Relaxed structures: amorphous Al65B35 oxynitride with 42% N

A learned potential made each cell by melting and quenching, and DFT then relaxed it at 0 K.

A cell of the glass, with its volume free (Al30B16N24O33), relaxed in r2SCAN+rVV10:
103
Lattice="10.3604 0 0 0 10.3604 0 0 0 10.3604" pbc="T T T"
B 4.062 9.672 0.035
B 6.716 2.252 0.29
N 6.199 3.651 0.381
Al 6.575 5.508 0.372
Al 2.097 2.726 0.509
O 9.919 7.973 0.491
N 3.711 1.877 0.849
O 9.597 3.384 0.897
B 8.29 0.459 1.136
N 3.602 6.325 1.099
N 4.231 9.434 1.316
N 7.242 1.444 1.398
Al 4.801 3.172 1.542
B 4.445 5.586 1.935
Al 4.559 7.742 1.915
O 1.448 3.406 1.997
N 5.864 6.167 1.954
Al 0.094 9.103 2.005
O 1.453 10.146 1.979
Al 3.09 0.399 2.07
O 8.814 9.953 2.207
Al 10.041 3.832 2.58
B 6.684 1.632 2.706
N 4.003 4.447 2.717
O 8.787 5.319 2.796
O 5.898 2.799 2.886
O 9.358 2.473 3.341
Al 7.168 6.026 3.276
Al 2.268 4.131 3.355
O 0.191 7.897 3.415
O 4.42 7.923 3.618
N 6.688 0.708 3.733
Al 9.916 6.241 3.797
O 7.78 7.637 3.755
N 3.566 0.706 3.92
Al 8.041 9.949 3.877
Al 5.111 3.938 4.095
N 0.734 4.849 4.076
B 9.042 2.043 4.536
Al 3.815 9.22 4.518
O 2.778 2.964 4.596
N 6.429 5.143 4.74
O 9.289 0.698 4.805
Al 5.286 1.038 4.803
B 2.801 1.566 4.849
B 8.291 7.837 5.045
O 2.16 8.951 4.986
Al 0.722 7.967 5.321
N 5.292 2.738 5.534
O 8.348 2.852 5.46
N 9.337 6.94 5.51
B 5.522 5.986 5.635
N 7.962 9.112 5.585
O 5.088 9.847 5.677
Al 6.857 3.672 5.837
Al 0.854 4.742 6.011
N 4.237 5.406 5.962
N 2.294 1.261 6.188
O 1.495 6.493 6.16
O 5.969 7.165 6.155
O 0.266 2.703 6.319
Al 9.195 10.237 6.391
Al 3.927 3.592 6.451
Al 6.33 8.848 6.473
O 0.309 9.312 6.573
Al 2.034 9.815 6.582
B 1.561 2.458 6.654
Al 3.126 6.726 6.806
O 9.668 5.012 6.912
B 9.314 6.365 6.899
Al 9.017 3.023 7.212
N 2.154 3.749 7.182
N 3.14 8.537 7.303
O 8.666 1.141 7.486
O 7.221 3.777 7.538
O 9.073 7.085 8.025
N 6.845 9.335 8.171
N 4.194 3.089 8.335
B 3.954 8.856 8.371
B 2.893 3.713 8.485
O 3.436 6.06 8.505
Al 7.643 0.486 8.819
Al 5.968 3.613 8.814
O 9.505 3.276 8.875
B 4.731 6.498 8.879
N 4.947 7.895 8.925
O 5.692 5.55 9.14
B 6.302 8.435 9.11
N 3.915 10.138 9.134
Al 4.454 1.517 9.401
N 6.353 1.712 9.353
O 2.432 4.135 9.75
Al 8.588 7.388 9.683
O 1.2 1.716 9.845
Al 9.583 4.607 10.017
O 1.83 7.713 10.032
Al 9.888 1.956 10.059
Al 2.48 5.991 10.088
N 8.876 0.444 10.213
O 8.258 5.709 10.238
O 0.543 5.832 10.193
O 7.023 7.931 10.179
B 0.645 7.259 10.345

A cell of the glass, with its volume free (Al30B16N24O33), relaxed in r2SCAN+rVV10:
103
Lattice="10.3226 0 0 0 10.3226 0 0 0 10.3226" pbc="T T T"
N 10.316 2.631 0.073
Al 1.093 0.105 0.151
Al 6.103 9.206 0.226
N 5.279 3.974 0.34
B 3.891 3.511 0.355
N 0.922 8.637 0.4
O 7.285 0.102 0.576
B 3.842 6.357 0.818
O 2.679 7.052 0.761
B 10.042 1.926 1.264
O 3.278 2.725 1.302
O 4.181 0.547 1.516
O 10.159 6.381 1.635
O 0.732 0.916 1.661
N 5.797 8.514 1.906
B 3.426 1.552 2.029
N 8.833 2.034 1.969
Al 5.675 4.686 2.049
O 4.024 5.565 1.988
Al 1.307 7.44 1.977
B 6.342 7.306 2.119
N 6.913 6.085 2.192
Al 7.932 0.488 2.27
Al 5.088 10.041 2.75
Al 8.746 6.085 2.77
O 1.848 8.859 3.036
O 8.789 9.563 3.105
O 2.736 1.379 3.214
Al 1.248 0.311 3.319
N 5.545 3.306 3.297
O 1.819 6.041 3.276
N 6.458 0.857 3.352
B 3.272 5.806 3.373
Al 9.24 2.854 3.512
B 6.527 2.265 3.644
N 9.217 4.67 3.866
O 8.906 7.377 3.897
O 3.968 6.849 3.979
O 10.295 1.514 4.098
B 4.417 3.399 4.124
O 3.516 4.481 4.074
B 8.367 8.622 4.056
Al 3.186 8.387 4.194
O 7.632 2.732 4.399
N 4.389 9.771 4.422
Al 0.535 5.341 4.598
Al 6.179 10.168 5.047
N 7.409 8.839 5.134
Al 3.338 0.798 5.227
N 1.487 0.221 5.275
N 4.064 2.539 5.329
Al 7.879 4.349 5.255
B 0.372 1.096 5.352
N 1.092 3.762 5.351
O 6.82 5.683 5.592
Al 2.808 3.953 5.697
O 2.558 8.094 5.79
O 0.362 6.436 5.922
B 5.37 2.373 6.088
O 5.926 1.144 6.186
Al 7.054 7.366 6.203
O 5.994 3.524 6.407
N 9.896 1.478 6.527
Al 0.044 3.336 6.739
Al 3.571 7.016 6.691
Al 1.891 9.42 6.727
O 8.781 4.162 6.817
N 3.459 5.159 6.946
Al 5.473 5.23 6.879
N 5.365 7.206 6.997
O 3.271 0.216 7.091
B 8.946 0.763 7.12
Al 10.275 7.095 7.43
N 8.323 6.967 7.675
O 8.112 0.118 7.827
O 0.752 8.686 7.829
O 1.24 3.434 8.04
Al 8.063 5.1 8.205
Al 2.215 4.941 8.327
O 3.196 7.802 8.303
N 6.241 4.839 8.572
Al 3.927 0.573 8.706
Al 4.975 7.773 8.711
O 4.934 1.945 8.814
N 0.965 6.183 8.88
B 8.013 7.662 8.922
Al 6.222 3.024 9.196
O 6.75 8.13 9.267
N 7.958 2.483 9.364
Al 1.853 7.694 9.406
O 4.745 9.483 9.449
Al 8.218 0.743 9.534
O 2.279 1 9.524
Al 1.601 2.676 9.579
B 5.47 5.188 9.741
O 2.916 3.949 9.753
N 8.93 4.724 9.754
B 9.032 3.32 9.868
N 9.042 7.754 9.901
O 9.726 10.195 9.869
N 4.778 6.386 10.055
Al 9.94 6.101 10.207
B 9.894 8.801 10.173

A cell of the glass, with its volume free (Al30B16N24O33), relaxed in r2SCAN+rVV10:
103
Lattice="10.1998 0 0 0 10.1998 0 0 0 10.1998" pbc="T T T"
N 4.254 5.414 0.005
Al 4.636 7.233 0.207
N 7.228 4.209 0.251
O 9.784 3.946 0.416
Al 8.585 5.48 0.366
N 3.015 8.05 0.436
Al 3.721 2.05 0.641
N 7.576 7.252 0.622
O 3.512 0.299 0.733
Al 1.505 7.054 0.662
N 7.873 1.703 1.025
N 8.9 9.9 1.086
B 7.573 0.307 1.165
Al 3.214 4.765 1.437
Al 9.116 8.071 1.397
B 9.138 1.127 1.613
N 2.499 3.038 1.625
Al 6.877 3.1 1.64
O 5.133 2.586 1.657
Al 0.652 3.294 1.653
O 6.476 9.953 1.734
O 5.054 7.722 1.89
O 0.619 8.188 1.912
Al 3.716 9.014 1.877
O 1.974 5.879 2.056
O 9.229 6.005 2.121
Al 6.671 7.247 2.354
N 9.963 1.813 2.474
O 4.367 4.603 2.819
B 5.12 3.244 2.994
B 6.002 10.004 3.033
O 4.634 10.123 3.101
O 6.489 3.482 3.302
B 9.218 6.756 3.292
N 8.224 7.865 3.275
O 2.704 8.721 3.393
N 0.699 3.779 3.493
Al 1.004 8.381 3.564
B 10.005 2.589 3.706
Al 2.51 2.732 3.663
Al 1.348 5.5 3.699
O 4.357 2.476 3.992
O 6.077 6.532 3.952
O 2.066 1.064 4.232
Al 4.561 5.657 4.217
N 0.134 6.779 4.234
N 6.779 9.758 4.207
Al 3.324 10.065 4.329
B 7.769 8.742 4.415
O 2.835 5.961 4.676
O 0.111 9.321 4.77
N 9.661 2.185 5.065
O 2.395 3.423 5.335
Al 0.785 0.628 5.478
O 4.782 4.573 5.594
Al 6.92 6.671 5.567
Al 5.022 2.857 5.652
Al 9.8 7.782 5.73
Al 6.085 0.185 5.793
N 7.996 8.246 5.813
O 4.317 10.096 5.764
O 6.509 1.89 5.888
Al 0.715 3.272 6.002
O 8.037 5.446 5.96
Al 2.902 4.917 6.187
Al 8.294 1.963 6.438
N 2.085 9.434 6.445
O 5.47 6.845 6.541
O 1.071 4.833 6.769
B 3.438 9.662 6.841
O 8.509 0.232 6.911
O 1.033 1.758 6.9
O 4.119 2.372 7.083
B 7.857 9.188 7.201
O 6.36 9.489 7.304
B 5.093 5.817 7.358
N 0.33 7.709 7.45
B 1.247 8.891 7.54
Al 7.986 4.872 7.587
N 3.698 5.56 7.73
N 8.454 3.135 7.83
O 6.141 5.088 8.017
Al 0.653 5.822 8.145
N 4.038 9.435 8.105
B 5.387 8.983 8.225
B 3.901 2.395 8.377
Al 1.183 1.354 8.539
B 9.399 7.466 8.639
N 8.282 8.556 8.602
N 9.068 5.969 8.703
N 1.223 9.711 8.771
O 2.725 2.025 9.073
B 3.191 5.567 9.083
N 5.82 8.127 9.275
O 4.817 2.748 9.372
O 9.906 1.415 9.489
N 1.843 5.748 9.493
Al 9.683 9.745 9.541
Al 8.687 2.83 9.638
Al 5.656 4.347 9.566
B 7.197 7.961 9.581
Al 2.913 9.478 9.561
O 10.088 7.788 9.964

A cell of the glass, with its volume free (Al29B16N23O33), relaxed in r2SCAN+rVV10:
101
Lattice="10.2768 0 0 0 10.2768 0 0 0 10.2768" pbc="T T T"
N 3.986 1.465 0.123
N 6.424 7.704 0.068
N 9.788 7.618 0.215
Al 5.933 0.851 0.317
Al 6.547 5.822 0.332
O 3.918 8.412 0.317
O 9.41 1.128 0.718
Al 1.413 3.733 0.878
N 0.107 5.1 0.941
B 0.382 6.712 0.927
B 5.301 8.282 0.903
Al 0.722 0.486 1.098
Al 8.139 7.933 1.053
O 2.868 4.557 1.383
Al 2.441 8.624 1.353
O 5.597 9.65 1.388
O 1.549 2.064 1.499
O 7.732 6.28 1.613
O 6.637 1.749 1.717
O 5.334 5.107 1.693
Al 3.269 1.565 1.785
N 1.499 7.125 1.754
Al 8.84 5.014 1.905
Al 8.357 1.554 2.079
B 4.077 4.418 2.203
O 5.064 7.575 2.276
O 8.599 3.302 2.402
O 8.204 9.029 2.407
N 3.191 10.074 2.485
Al 2.132 5.73 2.634
O 0.566 9.887 2.691
B 5.21 6.173 2.833
N 4.036 2.982 2.863
Al 4.864 9.316 3.055
Al 5.73 2.21 3.2
O 3.807 5.591 3.23
B 7.889 3.803 3.574
Al 9.296 9.551 3.603
O 9.048 1.088 3.662
O 1.344 4.479 3.693
N 8.43 5.113 3.824
Al 1.935 10.233 3.785
N 5.558 0.549 3.963
N 6.021 6.068 4.032
O 6.875 3.139 4.097
Al 2.618 3.221 4.196
O 1.629 1.701 4.311
B 7.392 6.063 4.411
Al 10.107 4.945 4.727
O 4.447 8.396 4.708
Al 10.192 1.836 4.84
B 5.273 0.594 5.237
N 0.132 6.627 5.204
N 2.135 9.145 5.167
B 9.212 7.422 5.288
Al 4.991 6.737 5.369
N 7.862 6.976 5.416
N 9.513 8.898 5.352
O 9.81 3.412 5.536
B 3.407 8.808 5.596
O 3.199 3.838 5.685
Al 0.887 8.119 5.948
O 3.422 6.188 6.152
O 9.725 1.115 6.315
B 2.845 4.925 6.388
N 4.935 0.664 6.516
B 7.108 7.511 6.573
O 5.898 6.883 6.825
Al 8.817 9.863 6.867
Al 8.775 2.586 6.972
N 3.731 8.738 7.022
O 7.411 3.671 7.093
N 7.555 8.589 7.376
B 4.551 9.792 7.386
O 7.746 1.031 7.524
N 1.873 4.89 7.473
Al 3.099 7.183 7.729
B 0.823 5.971 7.773
N 1.223 7.436 7.758
Al 6.052 1.194 7.876
O 9.92 5.536 8.217
O 9.766 9.895 8.473
B 2.217 3.988 8.569
Al 6.847 3.865 8.692
N 5.118 9.97 8.71
O 9.211 2.656 8.774
N 3.637 3.721 8.928
Al 6.657 8.847 8.924
B 4.294 5.038 9.027
O 3.636 6.205 9.024
Al 8.815 0.932 9.246
N 5.833 2.402 9.219
O 5.659 5.092 9.208
Al 0.436 8.581 9.209
O 1.212 3.592 9.42
Al 9.627 4.342 9.438
B 4.408 2.566 9.499
Al 3.538 9.999 9.772
O 7.388 0.029 9.857
O 7.888 4.588 9.989
N 1.699 9.674 10.209

A cell of the glass, with its volume free (Al30B16N24O33), relaxed in r2SCAN+rVV10:
103
Lattice="10.2454 0 0 0 10.2454 0 0 0 10.2454" pbc="T T T"
Al 4.709 8.427 0.109
Al 3.567 1.085 0.199
O 3.228 7.602 0.209
N 9.109 2.836 0.419
N 8.477 7.405 0.439
O 9.871 9.318 0.403
B 6.151 0.774 0.546
Al 9.025 4.735 0.505
O 4.7 4.862 0.501
O 6.054 7.295 0.468
O 2.262 10.098 0.526
O 7.216 4.768 0.675
B 9.763 7.989 0.802
N 5.085 10.064 0.89
N 6.072 2.134 1.004
Al 2.119 6.512 0.965
B 7.275 7.806 1.117
Al 5.863 3.955 1.536
N 0.518 7.218 1.51
O 0.594 1.448 1.716
O 3.449 1.728 1.871
Al 2.025 0.613 2.227
Al 9.289 2.069 2.15
O 9.562 5.223 2.168
N 7.169 8.607 2.264
O 3.027 6.053 2.454
B 9.895 6.555 2.469
Al 5.555 9.353 2.701
O 8.289 0.859 2.843
Al 4.961 1.964 2.779
B 3.673 7.063 2.89
Al 8.625 9.245 3.212
N 5.523 3.622 3.253
N 4.196 8.199 3.32
O 0.151 9.314 3.311
O 9.616 3.146 3.491
B 9.37 4.647 3.646
N 9.35 7.223 3.681
N 2.418 0.279 3.942
N 5.642 0.587 3.888
B 0.341 8.127 3.984
B 0.688 3.48 4.147
N 8.08 5.14 4.141
N 0.464 4.85 4.33
Al 7.425 1.018 4.373
B 8.252 6.505 4.49
Al 2.845 8.871 4.511
N 1.665 2.609 4.603
Al 6.592 4.148 4.585
N 1.466 7.688 4.734
B 1.94 1.213 4.863
O 8.139 9.718 4.897
O 7.402 2.587 5.264
Al 1.408 5.978 5.387
N 7.401 7.166 5.512
Al 4.984 0.364 5.591
O 2.889 4.934 5.796
B 6.226 6.494 5.981
B 8.546 2.733 6.117
N 5.95 5.041 6.124
N 3.655 9.449 6.097
O 9.255 1.595 6.229
Al 2.379 3.257 6.173
Al 7.645 8.82 6.32
N 1.902 0.994 6.372
O 4.684 1.916 6.382
O 5.09 7.186 6.453
O 6.344 10.065 6.706
N 8.816 3.989 6.751
Al 4.201 5.609 6.843
B 2.599 10.108 6.867
O 0.411 5.718 6.966
B 10.143 4.366 7.111
Al 0.392 1.549 7.277
Al 7.237 4.593 7.434
O 2.799 6.811 7.447
Al 3.871 8.211 7.43
N 0.926 3.391 7.488
B 4.322 2.184 7.648
O 3.523 3.315 7.77
O 8.38 8.644 7.987
O 2.449 9.478 8.099
Al 5.878 0.047 8.396
O 7.399 6.067 8.444
Al 1.351 6.33 8.419
O 6.707 3.399 8.591
O 4.511 1.289 8.716
O 4.704 5.647 8.659
O 5.02 8.784 8.661
N 0.042 0.646 8.829
Al 2.121 3.63 8.882
Al 8.908 7.001 8.888
O 0.505 7.788 8.901
Al 8.767 9.901 9.267
O 9.845 5.451 9.351
Al 1.199 9.422 9.429
N 7.159 0.563 9.638
N 2.395 5.249 9.709
B 3.87 5.291 9.727
Al 6.226 5.752 9.76
O 2.139 2.244 9.869
Al 7.403 2.489 9.899
Al 0.423 1.795 10.229

A cell of the glass, with its volume free (Al30B16N24O33), relaxed in r2SCAN+rVV10:
103
Lattice="10.3852 0 0 0 10.3852 0 0 0 10.3852" pbc="T T T"
O 6.562 10.147 0.031
O 5.648 5.227 0.1
B 8.217 7.573 0.068
Al 6.926 3.947 0.238
O 9.541 8.193 0.183
Al 4.044 4.523 0.65
O 8.434 0.962 0.917
O 0.829 5.985 0.903
B 0.939 3.287 0.961
N 8.239 4.746 1.29
O 7.438 7.62 1.278
O 6.333 2.529 1.433
O 2.23 3.65 1.369
Al 0.4 7.668 1.446
N 2.136 8.43 1.444
Al 6.165 8.901 1.432
O 0.902 0.811 1.709
B 9.249 4.053 1.732
O 3.401 6.02 1.748
Al 9.787 1.463 2.111
N 10.314 3.3 2.08
Al 1.895 5.198 2.124
Al 7.21 1.205 2.242
O 4.604 3.893 2.195
B 5.124 2.686 2.267
Al 7.919 6.21 2.35
O 4.712 8.693 2.412
Al 3.4 7.597 2.544
Al 1.643 9.895 2.514
O 9.589 6.861 2.637
N 6.727 9.964 2.871
N 4.625 1.566 3.008
O 0.174 8.868 2.985
N 8.593 1.295 3.45
B 9.583 7.991 3.478
Al 5.003 10.193 3.529
B 3.326 1.515 3.689
N 2.86 0.082 3.781
O 1.499 5.183 3.822
N 6.972 5.863 3.768
Al 8.098 10.006 4.156
N 2.733 2.683 4.343
O 7.281 3.462 4.333
O 3.01 7.635 4.305
N 8.623 8.235 4.435
Al 1.135 3.554 4.572
B 6.861 4.718 4.594
Al 8.245 2.18 5.04
Al 2.45 6.119 5.077
O 10.034 2.603 5.179
B 3.639 3.409 5.169
Al 7.083 6.923 5.224
Al 3.165 9.414 5.255
O 3.631 4.809 5.533
O 5.773 8.003 5.511
N 4.963 10.247 5.562
N 8.497 0.027 5.932
O 4.649 2.864 5.923
O 6.405 5.138 5.912
Al 9.01 8.665 6.246
B 5.556 9.089 6.286
N 1.011 3.954 6.43
Al 5.487 1.424 6.548
B 0.066 2.922 6.482
N 1.419 6.384 6.496
O 8.17 7.054 6.585
O 2.392 9.164 6.724
N 7.233 2.202 6.817
Al 5.021 4.624 6.854
B 0.789 5.242 7.031
Al 8.499 1.004 7.444
Al 1.501 7.909 7.477
O 9.857 2.318 7.551
O 5.771 9.085 7.643
N 10.085 8.289 7.733
B 6.977 3.087 7.995
O 4.61 6.15 8.059
Al 9.031 6.741 8.052
N 5.58 3.536 8.256
N 10.262 5.314 8.287
O 5.17 1.187 8.385
O 2.307 1.46 8.492
B 3.336 6.038 8.704
B 4.927 2.483 8.933
Al 9.646 3.565 8.883
N 8.59 0.139 9.011
N 2.405 7.15 9.01
B 2.316 0.252 9.069
N 7.849 3.38 9.112
Al 5.266 9.873 9.1
Al 9.981 9.388 9.159
Al 2.412 2.974 9.347
N 2.897 4.801 9.309
N 7.705 6.97 9.328
Al 5.855 6.662 9.398
O 1.25 9.852 9.409
O 3.513 9.995 9.538
Al 1.235 5.631 9.586
O 4.106 2.677 10.043
N 0.67 3.243 9.987
B 7.891 0.332 10.185
O 5.013 8.116 10.178
Al 3.05 8.399 10.208
